Relaxed point defects in HfSc2N3 (P-3m1)

Each is one defect in a periodic cell, named by the atoms that it adds and removes. Nearby atoms may have rearranged, and its site needn't be the most stable one. Unless it was free, the lattice is the bulk crystal's, which may come from another functional.

O in place of one N atom (Hf9N26OSc18), relaxed in r2SCAN:
54
Lattice="9.5554 0 0 -4.7777 8.2752 0 4.7777 2.7584 7.808" pbc="T T T"
Hf 3.192 0.006 0.002
Hf 6.373 0.007 0.001
Hf -1.592 2.761 0.002
Hf 1.602 2.761 0.002
Hf 4.782 2.761 0.002
Hf -3.183 5.516 0.002
Hf 0.005 5.519 0.008
Hf 3.192 5.516 0.001
N 1.591 0.918 1.285
N 4.783 0.922 1.274
N 7.973 0.918 1.285
N 0.005 3.675 1.281
N 3.19 3.681 1.274
N 6.375 3.681 1.274
N -1.593 6.442 1.281
N 1.602 6.442 1.281
N 4.782 6.446 1.285
Sc 3.19 1.842 2.632
Sc 6.375 1.842 2.632
Sc 9.56 1.878 2.607
Sc 1.596 4.601 2.636
Sc 4.782 4.6 2.632
Sc 7.969 4.601 2.636
Sc 3.159 7.34 2.607
Sc 6.406 7.34 2.607
Sc 0.005 7.357 2.636
N 7.975 2.748 3.906
N 11.145 2.747 3.906
N 4.782 2.761 3.906
N 0.005 5.519 3.905
N 3.198 5.533 3.906
N 6.367 5.533 3.906
N 1.613 8.278 3.906
O 4.783 8.278 3.906
N 7.952 8.278 3.906
Sc 3.191 3.68 5.176
Sc 6.373 3.68 5.176
Sc 9.56 3.681 5.179
Sc 1.597 6.439 5.179
Sc 4.782 6.403 5.204
Sc 7.968 6.439 5.179
Sc 0.005 9.199 5.176
Sc 3.158 9.215 5.204
Sc 6.406 9.215 5.203
N 4.782 4.606 6.53
N 7.968 4.6 6.537
N 11.153 4.6 6.537
N 3.196 7.362 6.527
N 6.368 7.362 6.527
N 9.56 7.358 6.537
N 1.602 10.113 6.53
N 4.782 10.109 6.527
N 7.962 10.114 6.53
Hf 4.783 2.761 7.803
